Relaxed crystal structures

Li2SrHfF8 (I-4), relaxed in r2SCAN:
{"group": "I-4", "cell": {"a": 5.157, "c": 10.924}, "sites": [["Li", "2a", 0, 0, 0], ["Li", "2c", 0, 0.5, 0.25], ["Sr", "2b", 0, 0, 0.5], ["Hf", "2d", 0, 0.5, 0.75], ["F", "8g", 0.1304, 0.285, 0.9076], ["F", "8g", 0.1854, 0.7883, 0.3135]]}

KLiHfSe3 (Cmcm), relaxed in r2SCAN:
{"group": "Cmcm", "cell": {"a": 3.932, "b": 14.465, "c": 10.356}, "sites": [["Hf", "4a", 0, 0, 0], ["K", "4c", 0, 0.7411, 0.25], ["Li", "4c", 0, 0.4597, 0.25], ["Se", "4c", 0, 0.0582, 0.25], ["Se", "8f", 0, 0.3763, 0.0453]]}

Li2Mg2HfSe5 (C2/m), relaxed in r2SCAN:
{"group": "I2/m", "cell": {"a": 8.85, "b": 5.413, "c": 8.537, "beta": 89.77}, "sites": [["Hf", "2a", 0, 0, 0], ["Se", "2b", 0, 0.5, 0], ["Se", "4i", 0.286, 0, 0.097], ["Se", "4i", 0.9075, 0, 0.2963], ["Mg", "4i", 0.1912, 0, 0.399], ["Li", "4i", 0.3878, 0, 0.7966]]}

Li2Mg2HfTeSe4 (C2/m), relaxed in r2SCAN:
{"group": "I2/m", "cell": {"a": 9.006, "b": 5.661, "c": 8.556, "beta": 89.47}, "sites": [["Hf", "2a", 0, 0, 0], ["Te", "2b", 0, 0.5, 0], ["Se", "4i", 0.282, 0, 0.0985], ["Se", "4i", 0.9057, 0, 0.298], ["Mg", "4i", 0.1826, 0, 0.3945], ["Li", "4i", 0.3767, 0, 0.8094]]}

K2Li2HfTe4 (C2/m), relaxed in r2SCAN:
{"group": "C2/m", "cell": {"a": 16.14, "b": 4.332, "c": 8.287, "beta": 110.66}, "sites": [["Hf", "2a", 0, 0, 0], ["Te", "4i", 0.4874, 0, 0.233], ["Te", "4i", 0.1913, 0, 0.1822], ["Li", "4i", 0.3177, 0, 0.0166], ["K", "4i", 0.8622, 0, 0.4368]]}

Cs2Li2HfTe4 (C2/m), relaxed in r2SCAN:
{"group": "C2/m", "cell": {"a": 16.496, "b": 4.416, "c": 8.793, "beta": 108.87}, "sites": [["Hf", "2a", 0, 0, 0], ["Te", "4i", 0.4854, 0, 0.2156], ["Te", "4i", 0.1847, 0, 0.1616], ["Li", "4i", 0.319, 0, 0.0185], ["Cs", "4i", 0.863, 0, 0.4362]]}

Na2Li2HfTe4 (C2/m), relaxed in r2SCAN:
{"group": "C2/m", "cell": {"a": 16.207, "b": 4.256, "c": 8.258, "beta": 117.85}, "sites": [["Hf", "2a", 0, 0, 0], ["Te", "4i", 0.5026, 0, 0.2478], ["Te", "4i", 0.2051, 0, 0.1963], ["Li", "4i", 0.3192, 0, 0.0239], ["Na", "4i", 0.8469, 0, 0.4688]]}

Li4HfTe2I4 (P2/m), relaxed in r2SCAN:
{"group": "P2/m", "cell": {"a": 7.513, "b": 4.121, "c": 10.331, "beta": 91.23}, "sites": [["Hf", "1a", 0, 0, 0], ["Te", "2n", 0.1617, 0.5, 0.1575], ["I", "2m", 0.6845, 0, 0.1599], ["I", "1c", 0, 0, 0.5], ["I", "1h", 0.5, 0.5, 0.5], ["Li", "2m", 0.3148, 0, 0.3463], ["Li", "2n", 0.845, 0.5, 0.3171]]}
